Relaxed structures from a DFT study of interstitial H in a stack of monoclinic HfO2(001) between TiN(111) electrodes

They can include metastable forms and reference structures, such as a clean host or a free molecule. Learned potentials proposed many of the starting structures, and made any amorphous part.

A periodic cell (HHf72N60O144Ti80, net moment 0.4 μB), relaxed in r2SCAN:
357
Lattice="15.3412 0 0 0 10.3626 0 -0.6477 1.15 25.4566" pbc="T T T"
Ti 4.856 7.96 0.009
Ti 9.405 0.082 0.136
Ti 0.284 0.214 0.074
Ti 6.446 0.166 0.073
Ti 1.743 2.718 0.101
Ti 4.878 2.7 0.055
Ti 7.952 2.783 0.09
Ti 9.413 5.33 0.113
Ti 0.242 5.4 0.095
Ti 1.742 7.934 0.109
Ti 7.9 7.947 0.062
N 1.853 0.996 1.132
N 4.853 1.002 1.146
N 11.029 1.014 1.132
N 14.075 1.048 1.131
N 3.341 3.594 1.128
N 6.398 3.63 1.134
N 12.547 3.646 1.122
N 1.835 6.179 1.108
N 4.851 6.19 1.116
N 11.022 6.196 1.105
N 14.036 6.235 1.133
N 0.23 8.802 1.139
N 12.527 8.822 1.104
N 7.933 1.031 1.224
N 0.26 3.615 1.151
N 9.49 3.594 1.172
N 7.927 6.204 1.175
N 9.472 8.743 1.184
N 3.326 8.77 1.151
N 6.407 8.771 1.168
Ti 3.335 1.838 2.328
Ti 12.557 1.877 2.286
Ti 1.827 4.483 2.325
Ti 4.862 4.46 2.293
Ti 11.029 4.476 2.315
Ti 14.052 4.476 2.306
Ti 3.331 7.024 2.303
Ti 12.536 7.049 2.271
Ti 9.47 7.077 2.349
Ti 4.868 9.645 2.329
Ti 1.815 9.652 2.329
Ti 11.019 9.658 2.341
Ti 14.053 9.656 2.297
Ti 0.276 1.878 2.376
Ti 6.42 1.892 2.373
Ti 9.454 1.905 2.374
Ti 7.917 4.476 2.369
Ti 6.411 7.039 2.357
Ti 0.251 7.073 2.358
Ti 7.937 9.637 2.393
N 12.532 0.168 3.557
N 1.802 2.725 3.587
N 4.862 2.736 3.578
N 7.944 2.753 3.616
N 11.017 2.756 3.583
N 14.06 2.752 3.56
N 0.264 5.326 3.572
N 3.332 5.326 3.572
N 6.395 5.329 3.584
N 9.481 5.332 3.603
N 12.535 5.353 3.558
N 1.799 7.905 3.586
N 4.866 7.91 3.576
N 7.941 7.913 3.611
N 11.011 7.928 3.583
N 14.053 7.935 3.556
N 0.261 10.5 3.574
N 3.329 10.502 3.581
N 6.398 10.51 3.594
N 9.486 10.514 3.608
Ti 1.783 0.981 4.84
Ti 4.861 0.987 4.821
Ti 7.932 1.029 4.831
Ti 11.007 1.045 4.848
Ti 14.072 1.022 4.797
Ti 0.266 3.619 4.793
Ti 3.322 3.585 4.8
Ti 6.406 3.601 4.825
Ti 12.533 3.607 4.825
Ti 1.782 6.17 4.833
Ti 4.854 6.163 4.807
Ti 7.937 6.215 4.833
Ti 11.007 6.222 4.85
Ti 14.079 6.211 4.802
Ti 0.268 8.797 4.796
Ti 3.32 8.763 4.812
Ti 6.404 8.78 4.832
Ti 12.539 8.78 4.819
Ti 9.47 3.611 4.869
Ti 9.467 8.789 4.872
N 0.263 1.835 6.006
N 3.334 1.846 6.019
N 6.401 1.854 6.017
N 9.494 1.883 6.027
N 12.502 1.921 6.037
N 1.809 4.426 6.013
N 4.852 4.485 5.996
N 11.017 4.486 6.047
N 14.082 4.468 5.992
N 0.27 7.024 6.016
N 3.335 7.031 6.02
N 6.395 7.033 6.014
N 9.494 7.063 6.026
N 12.511 7.102 6.043
N 1.806 9.603 6.021
N 14.082 9.64 5.988
N 4.846 9.666 5.997
N 11.01 9.662 6.03
N 7.921 4.46 6.052
N 7.923 9.64 6.054
Ti 1.778 2.707 7.117
Ti 14.095 2.703 7.079
Ti 4.903 2.77 7.062
Ti 0.26 5.228 7.136
Ti 6.409 5.285 7.131
Ti 9.456 5.369 7.131
Ti 12.625 5.357 7.078
Ti 1.785 7.892 7.139
Ti 14.104 7.884 7.099
Ti 4.906 7.954 7.062
Ti 0.243 10.413 7.145
Ti 6.405 10.465 7.128
Ti 12.617 10.531 7.062
Ti 9.46 10.552 7.133
Ti 7.935 2.68 7.198
Ti 3.349 5.297 7.173
Ti 7.93 7.86 7.197
Ti 3.341 10.473 7.175
Ti 11.022 2.83 7.285
Ti 11.016 8.007 7.272
O 13.97 1.026 8.377
O 3.337 3.407 8.376
O 14.024 6.242 8.414
O 3.345 8.621 8.39
O 0.384 3.502 8.476
O 6.274 3.534 8.466
O 6.272 8.712 8.467
O 7.945 0.882 8.552
O 7.932 6.062 8.551
O 0.419 8.629 8.562
O 11.236 2.876 9.315
O 11.22 8.039 9.294
Hf 4.244 1.778 9.649
Hf 4.266 6.978 9.642
Hf 9.553 1.878 9.697
Hf 9.534 7.045 9.695
Hf 2.186 4.475 9.822
Hf 2.138 9.7 9.83
Hf 14.966 2.067 9.868
Hf 14.988 7.177 9.944
Hf 12.25 9.638 9.895
Hf 7.285 4.52 9.962
Hf 12.296 4.479 9.978
Hf 7.304 9.699 9.951
O 5.615 0.502 10.305
O 5.615 5.692 10.32
O 10.652 5.538 10.419
O 0.501 10.721 10.406
O 10.642 10.704 10.405
O 0.594 5.505 10.487
O 8.752 3.337 10.941
O 8.754 8.514 10.945
O 13.8 8.583 10.855
O 1.083 2.964 11.033
O 3.613 3.354 10.954
O 13.836 3.405 10.958
O 3.557 8.517 10.97
O 3.152 0.751 11.15
O 3.158 5.936 11.143
O 8.305 0.765 11.243
O 13.47 0.835 11.193
O 8.297 5.952 11.244
O 13.491 6.036 11.152
O 1.043 8.472 11.376
O 6.334 3.576 11.622
O 6.319 8.74 11.597
O 11.497 3.655 11.877
O 11.5 8.816 11.87
Hf 4.7 4.779 12.138
Hf 4.72 9.985 12.112
Hf 14.904 9.97 12.128
Hf 9.845 4.806 12.229
Hf 9.863 9.981 12.23
Hf -0.125 4.672 12.276
Hf 7.57 2.226 12.575
Hf 12.726 2.233 12.603
Hf 2.376 2.29 12.605
Hf 2.44 7.403 12.553
Hf 7.556 7.413 12.582
Hf 12.714 7.355 12.56
O 5.964 1.01 12.935
O 11.047 1.092 12.95
O 0.672 6.449 12.893
O 0.835 0.958 12.985
O 5.955 6.19 12.951
O 11.04 6.259 12.963
O 1.676 4.168 13.067
O 4.111 3.293 13.523
O 4.044 8.516 13.52
O 14.246 8.484 13.531
O 14.352 3.212 13.583
O 9.148 3.308 13.573
O 9.132 8.487 13.582
O 3.593 0.644 13.736
O 8.694 0.665 13.828
O 13.823 5.759 13.822
O 3.584 5.887 13.752
O 8.688 5.85 13.83
O 13.795 10.974 13.825
O 6.777 2.97 14.376
O 1.703 8.133 14.406
O 6.733 8.18 14.367
O 11.975 2.88 14.509
O 11.965 8.033 14.519
Hf 0.033 1.698 14.844
Hf 5.105 1.802 14.752
Hf 10.252 1.774 14.799
O 1.895 2.501 14.765
Hf 5.1 6.944 14.757
Hf 10.251 6.949 14.813
Hf -0.027 6.981 14.769
Hf 2.764 4.329 15.047
Hf 2.922 9.61 15.121
Hf 8.015 4.372 15.205
Hf 13.154 4.361 15.235
Hf 13.114 9.53 15.214
Hf 7.999 9.556 15.21
O 11.424 5.447 15.533
O 1.151 5.492 15.483
O 11.418 10.63 15.522
O 6.361 5.558 15.554
O 1.155 10.478 15.585
O 6.334 10.726 15.564
O 4.451 3.257 16.138
O 14.713 3.241 16.197
O 9.582 3.262 16.184
O 4.322 8.436 16.181
O 9.567 8.441 16.198
O 14.694 8.435 16.204
O 3.986 5.903 16.381
O 9.101 5.914 16.439
O 3.958 11.075 16.392
O 9.097 11.095 16.419
O 14.194 5.925 16.453
O 14.218 11.098 16.464
O 7.199 3.612 17.005
O 7.181 8.782 17.02
O 2.149 3.769 17.077
H 2.095 8.842 17.076
O 12.392 8.903 17.148
O 12.4 3.729 17.156
Hf 5.533 4.777 17.349
Hf 0.444 4.826 17.402
Hf 10.669 4.805 17.414
Hf 0.371 9.997 17.445
Hf 5.545 9.993 17.389
Hf 10.659 9.974 17.407
Hf 3.297 2.248 17.761
Hf 8.444 2.215 17.815
Hf 3.371 7.33 17.826
Hf 8.437 7.387 17.838
Hf 13.569 2.234 17.859
Hf 13.556 7.39 17.862
O 1.636 1.058 18.104
O 11.841 1.133 18.104
O 11.827 6.334 18.12
O 1.605 6.366 18.077
O 6.804 0.994 18.211
O 6.782 6.181 18.216
O 4.873 3.334 18.761
O 9.998 3.31 18.786
O -0.204 3.35 18.795
O -0.214 8.526 18.822
O 4.892 8.504 18.766
O 9.993 8.504 18.814
O 9.527 5.843 19.044
O 4.395 5.883 19.021
O 9.512 11.013 19.011
O 4.423 11.051 19.003
O 14.677 5.868 19.069
O 14.65 11.033 19.069
O 2.541 2.914 19.638
O 7.615 2.974 19.61
O 2.518 8.157 19.593
O 7.629 8.139 19.661
O 12.866 2.815 19.781
O 12.843 8.017 19.803
Hf 11.13 1.724 19.995
Hf 0.873 1.791 20.049
Hf 5.994 1.767 20.007
Hf 6.024 6.934 20.03
Hf 11.112 6.929 20.036
Hf 0.865 6.994 20.054
Hf 3.712 4.371 20.411
Hf 8.89 4.351 20.438
Hf 3.726 9.579 20.394
Hf 8.859 9.588 20.45
Hf 14.015 4.385 20.456
Hf 14.002 9.56 20.499
O 12.297 5.451 20.669
O 2.083 5.557 20.742
O 12.293 10.604 20.709
O 2.083 10.721 20.751
O 7.276 5.588 20.947
O 7.224 10.766 20.958
O 10.536 3.294 21.324
O 0.202 3.225 21.422
O 5.286 3.234 21.37
O 5.306 8.427 21.365
O 10.437 8.46 21.415
O 0.185 8.399 21.481
O 4.847 11.066 21.62
O 9.93 11.069 21.555
O 4.894 5.84 21.68
O -0.271 5.863 21.711
O 9.938 5.882 21.662
O -0.277 11.046 21.693
O 8.087 3.472 22.173
O 2.922 3.67 22.216
O 2.972 8.867 22.236
O 7.977 8.719 22.298
O 13.265 3.851 22.384
O 13.267 9.07 22.514
Hf 6.421 4.602 22.614
Hf 1.263 4.758 22.713
Hf 11.516 4.78 22.681
Hf 1.312 9.949 22.731
Hf 6.296 9.871 22.656
Hf 11.437 9.931 22.702
Hf 14.038 2.044 22.86
Hf 4.026 2.157 22.936
Hf 9.665 2.302 22.943
Hf 4.099 7.328 22.913
Hf 14.079 7.26 22.917
Hf 9.371 7.454 22.94
O 12.107 1.472 23.102
O 12.177 6.614 23.17
O 2.264 1.255 23.313
O 2.471 6.275 23.292
O 5.665 3.124 24.064
O 7.356 5.634 24.146
O 5.714 8.306 24.082
O -0.123 3.068 24.189
O 4.537 10.799 24.217
O 7.254 10.789 24.232
O 10.119 10.935 24.237
O 8.716 2.961 24.547
Ti 2.682 1.195 25.346
Ti 11.927 1.304 25.25
Ti 2.65 6.413 25.32
Ti 11.92 6.497 25.272
Ti 10.382 3.897 25.423
Ti 13.457 3.92 25.449
Ti 5.779 6.521 25.447
Ti 10.338 9.104 25.411
Ti 13.43 9.129 25.401

A periodic cell (HHf72N60O144Ti80, net moment 0.8 μB), relaxed in HSE06:
357
Lattice="15.3412 0 0 0 10.3626 0 -0.6477 1.15 25.4566" pbc="T T T"
Ti 6.424 5.381 0.047
Ti 4.825 7.987 0.044
Ti 14.07 7.981 0.006
Ti 0.267 0.223 0.127
Ti 6.434 0.174 0.119
Ti 1.714 2.719 0.13
Ti 4.856 2.704 0.105
Ti 7.945 2.765 0.123
Ti 14.087 2.777 0.05
Ti 9.396 5.338 0.143
Ti 0.224 5.411 0.115
Ti 7.861 7.96 0.108
Ti 9.4 0.106 0.17
Ti 1.731 7.941 0.154
N 11.02 1.023 1.145
N 1.816 6.19 1.145
N 4.837 6.195 1.148
N 11.009 6.198 1.118
N 12.517 8.831 1.137
N 1.841 1.011 1.165
N 4.829 1.017 1.185
N 7.918 1.023 1.248
N 14.062 1.05 1.168
N 0.25 3.617 1.184
N 3.319 3.591 1.151
N 6.389 3.636 1.159
N 9.485 3.601 1.187
N 12.534 3.656 1.155
N 7.916 6.211 1.196
N 14.019 6.24 1.172
N 0.215 8.802 1.18
N 3.305 8.782 1.183
N 6.389 8.772 1.203
N 9.456 8.757 1.196
Ti 3.3 1.839 2.348
Ti 12.543 1.882 2.286
Ti 1.827 4.487 2.312
Ti 4.823 4.455 2.301
Ti 11.025 4.479 2.324
Ti 14.041 4.485 2.325
Ti 3.319 7.038 2.314
Ti 9.445 7.078 2.332
Ti 12.507 7.053 2.264
Ti 4.846 9.647 2.323
Ti 1.798 9.654 2.33
Ti 11.013 9.661 2.346
Ti 14.037 9.664 2.323
Ti 0.264 1.877 2.403
Ti 6.429 1.898 2.385
Ti 9.429 1.913 2.353
Ti 7.889 4.496 2.381
Ti 6.406 7.036 2.362
Ti 0.229 7.079 2.391
Ti 7.924 9.66 2.411
N 12.515 0.177 3.565
N 1.785 2.735 3.603
N 4.843 2.741 3.582
N 7.927 2.761 3.619
N 11.007 2.763 3.58
N 14.041 2.763 3.572
N 0.249 5.328 3.574
N 3.311 5.329 3.58
N 6.377 5.337 3.588
N 9.464 5.34 3.6
N 12.516 5.361 3.559
N 1.779 7.912 3.598
N 4.844 7.91 3.582
N 7.927 7.92 3.611
N 10.999 7.935 3.578
N 14.034 7.945 3.565
N 0.243 10.508 3.587
N 3.308 10.508 3.594
N 6.378 10.52 3.601
N 9.474 10.524 3.609
Ti 1.75 0.955 4.85
Ti 4.871 0.966 4.817
Ti 7.929 1.063 4.835
Ti 10.989 1.055 4.839
Ti 14.033 1.054 4.828
Ti 3.297 3.584 4.821
Ti 6.362 3.612 4.833
Ti 12.537 3.595 4.829
Ti 0.267 3.656 4.788
Ti 1.753 6.136 4.831
Ti 4.857 6.141 4.797
Ti 10.988 6.233 4.837
Ti 14.04 6.234 4.815
Ti 7.939 6.252 4.844
Ti 0.269 8.837 4.796
Ti 3.29 8.764 4.825
Ti 6.362 8.792 4.83
Ti 12.546 8.775 4.824
Ti 9.44 3.604 4.854
Ti 9.444 8.781 4.867
N 0.253 1.845 6.011
N 3.319 1.851 6.018
N 6.379 1.859 5.997
N 9.495 1.893 5.989
N 12.463 1.934 6.028
N 1.799 4.433 6.002
N 4.809 4.49 5.976
N 7.896 4.465 6.028
N 10.997 4.496 6.006
N 14.069 4.473 5.973
N 0.252 7.024 6.004
N 3.322 7.033 6.011
N 6.374 7.035 5.994
N 9.503 7.072 5.995
N 12.466 7.11 6.023
N 1.802 9.614 6.005
N 7.897 9.643 6.03
N 4.805 9.665 5.975
N 10.998 9.676 6.007
N 14.067 9.652 5.976
Ti 4.915 2.796 7.046
Ti 12.625 5.375 7.047
Ti 4.92 7.973 7.044
Ti 1.749 2.742 7.102
Ti 7.93 2.657 7.149
Ti 14.065 2.702 7.072
Ti 0.249 5.203 7.12
Ti 3.328 5.296 7.136
Ti 6.375 5.264 7.097
Ti 9.432 5.391 7.09
Ti 7.93 7.836 7.149
Ti 1.748 7.915 7.096
Ti 14.06 7.881 7.065
Ti 0.249 10.379 7.121
Ti 6.374 10.447 7.094
Ti 3.331 10.476 7.138
Ti 9.431 10.576 7.089
Ti 12.622 10.557 7.053
Ti 10.991 2.843 7.228
Ti 10.989 8.022 7.228
O 13.959 1.079 8.397
O 3.327 3.399 8.367
O 6.272 3.54 8.429
O 13.957 6.258 8.384
O 3.328 8.577 8.357
O 6.272 8.723 8.424
O 7.921 0.876 8.527
O 0.411 3.498 8.537
O 7.913 6.058 8.527
O 0.405 8.692 8.521
O 11.195 2.866 9.237
O 11.189 8.045 9.236
Hf 4.236 1.751 9.618
Hf 4.231 6.925 9.617
Hf 9.53 1.852 9.659
Hf 9.519 7.038 9.665
Hf 2.164 4.489 9.8
Hf 2.164 9.673 9.786
Hf 15.007 2.036 9.869
Hf 12.22 4.443 9.872
Hf 7.278 4.512 9.931
Hf 15.003 7.23 9.854
Hf 12.218 9.618 9.874
Hf 7.284 9.689 9.926
O 5.607 0.494 10.305
O 5.599 5.668 10.312
O 0.567 5.554 10.43
O 10.666 5.572 10.428
O 0.583 10.735 10.447
O 10.676 10.757 10.433
O 13.775 3.387 10.814
O 13.772 8.571 10.814
O 8.733 3.32 10.904
O 3.532 8.473 10.944
O 8.733 8.507 10.908
O 3.538 3.286 10.957
O 3.166 0.689 11.15
O 3.16 5.871 11.14
O 8.302 0.749 11.217
O 13.537 0.817 11.2
O 8.292 5.932 11.225
O 13.511 5.999 11.18
O 0.99 8.334 11.289
O 1 3.184 11.357
O 6.314 3.538 11.578
O 6.309 8.717 11.566
O 11.459 3.603 11.803
O 11.444 8.779 11.795
Hf 4.725 4.764 12.137
Hf 14.921 4.753 12.117
Hf 4.731 9.949 12.123
Hf 14.943 9.922 12.141
Hf 9.835 4.788 12.209
Hf 9.833 9.969 12.214
Hf 2.445 2.168 12.548
Hf 2.42 7.376 12.525
Hf 12.654 7.376 12.55
Hf 7.558 2.213 12.57
Hf 12.678 2.198 12.563
Hf 7.523 7.389 12.597
O 5.971 0.968 12.947
O 0.875 0.904 12.975
O 11.061 1.027 12.976
O 0.884 6.063 12.973
O 5.928 6.174 12.961
O 11.05 6.201 12.981
O 4.028 3.274 13.511
O 9.127 3.294 13.546
O 14.26 3.267 13.477
O 14.204 8.44 13.467
O 4.036 8.469 13.471
O 9.119 8.472 13.557
O 3.562 5.792 13.727
O 3.594 0.625 13.761
O 8.699 0.66 13.816
O 8.686 5.843 13.817
O 13.833 5.804 13.8
O 13.84 10.972 13.811
O 1.446 8.369 14.049
O 1.621 3.014 14.261
O 6.739 2.992 14.33
O 6.725 8.185 14.354
O 11.947 2.899 14.452
O 11.925 8.08 14.451
Hf 0.018 6.944 14.722
Hf 0.037 1.721 14.766
Hf 5.114 1.738 14.769
Hf 10.251 1.77 14.798
Hf 10.246 6.944 14.803
Hf 5.007 6.991 14.803
Hf 2.9 4.358 15.171
Hf 7.977 4.379 15.199
Hf 13.145 4.353 15.21
Hf 2.902 9.401 15.189
Hf 8 9.543 15.213
Hf 13.134 9.527 15.207
H 3.053 7.466 15.318
O 11.462 5.487 15.547
O 11.466 10.668 15.541
O 1.275 5.583 15.557
O 6.353 5.571 15.577
O 1.275 10.713 15.57
O 6.408 10.774 15.598
O 4.454 3.238 16.134
O 14.71 3.244 16.135
O 14.718 8.425 16.136
O 9.582 3.274 16.163
O 9.6 8.441 16.175
O 4.66 8.522 16.238
O 9.126 5.916 16.433
O 14.252 5.911 16.427
O 4.024 11.083 16.414
O 9.145 11.102 16.417
O 14.253 11.09 16.433
O 4.042 5.833 16.47
O 2.103 3.613 16.973
O 7.214 3.593 16.99
O 12.4 3.686 17.094
O 2.145 8.846 17.052
O 7.279 8.832 17.054
O 12.404 8.864 17.095
Hf 0.482 4.822 17.389
Hf 5.599 4.794 17.409
Hf 10.696 4.803 17.399
Hf 0.481 10.006 17.404
Hf 5.583 9.986 17.418
Hf 10.695 9.977 17.391
Hf 3.345 2.207 17.797
Hf 8.469 2.214 17.819
Hf 13.606 2.216 17.832
Hf 3.356 7.388 17.781
Hf 8.476 7.397 17.843
Hf 13.603 7.395 17.842
O 11.898 1.096 18.129
O 11.892 6.294 18.14
O 1.684 1.068 18.182
O 1.704 6.231 18.181
O 6.844 6.182 18.248
O 6.858 1.009 18.26
O -0.189 3.348 18.772
O 4.9 3.316 18.775
O 10.021 3.314 18.78
O -0.186 8.523 18.794
O 4.911 8.501 18.816
O 10.029 8.507 18.805
O 9.58 5.845 19.045
O 9.564 11.018 19.013
O 4.477 5.866 19.083
O 14.706 5.872 19.06
O 14.698 11.043 19.071
O 4.468 11.051 19.052
O 2.552 2.968 19.63
O 7.641 3.004 19.611
O 2.563 8.123 19.646
O 12.87 2.865 19.73
O 7.668 8.145 19.67
O 12.859 8.063 19.754
Hf 11.169 1.737 19.991
Hf 6.041 1.773 20.028
Hf 6.045 6.945 20.047
Hf 11.163 6.935 20.023
Hf 0.908 1.799 20.056
Hf 0.903 6.99 20.056
Hf 3.742 4.387 20.43
Hf 8.921 4.368 20.444
Hf 14.039 4.388 20.449
Hf 3.747 9.566 20.423
Hf 8.912 9.587 20.44
Hf 14.038 9.574 20.482
O 12.356 5.503 20.726
O 2.119 5.577 20.83
O 2.125 10.743 20.802
O 12.358 10.669 20.754
O 7.301 5.589 20.977
O 7.279 10.765 20.977
O 10.553 3.3 21.336
O 0.216 3.246 21.426
O 5.3 3.236 21.395
O 5.333 8.424 21.407
O 10.486 8.472 21.404
O 0.198 8.412 21.474
O 9.972 11.074 21.565
O 4.931 5.846 21.745
O -0.253 5.876 21.731
O 9.975 5.891 21.664
O -0.25 11.057 21.718
O 4.908 11.058 21.683
O 8.106 3.466 22.174
O 2.938 3.657 22.233
O 8.044 8.702 22.293
O 2.994 8.87 22.266
O 13.267 3.817 22.356
O 13.273 9.05 22.476
Hf 6.449 4.588 22.618
Hf 6.379 9.843 22.638
Hf 1.302 4.78 22.703
Hf 11.549 4.783 22.699
Hf 11.47 9.947 22.715
Hf 1.33 9.952 22.745
Hf 14.043 2.041 22.892
Hf 14.072 7.269 22.938
Hf 4.029 2.148 22.973
Hf 9.68 2.308 22.958
Hf 4.119 7.34 22.958
Hf 9.463 7.466 22.954
O 12.113 1.473 23.161
O 12.152 6.635 23.208
O 2.497 6.283 23.349
O 2.262 1.257 23.353
O 5.641 3.135 24.102
O 5.71 8.33 24.12
O -0.153 3.057 24.241
O 7.288 5.601 24.209
O 4.473 10.844 24.328
O 7.218 10.775 24.269
O 10.103 10.955 24.262
O 8.704 2.964 24.558
Ti 11.926 1.304 25.284
Ti 2.641 6.424 25.348
Ti 11.926 6.495 25.303
Ti 2.654 1.198 25.379
Ti 10.387 3.903 25.43
Ti 10.337 9.126 25.424
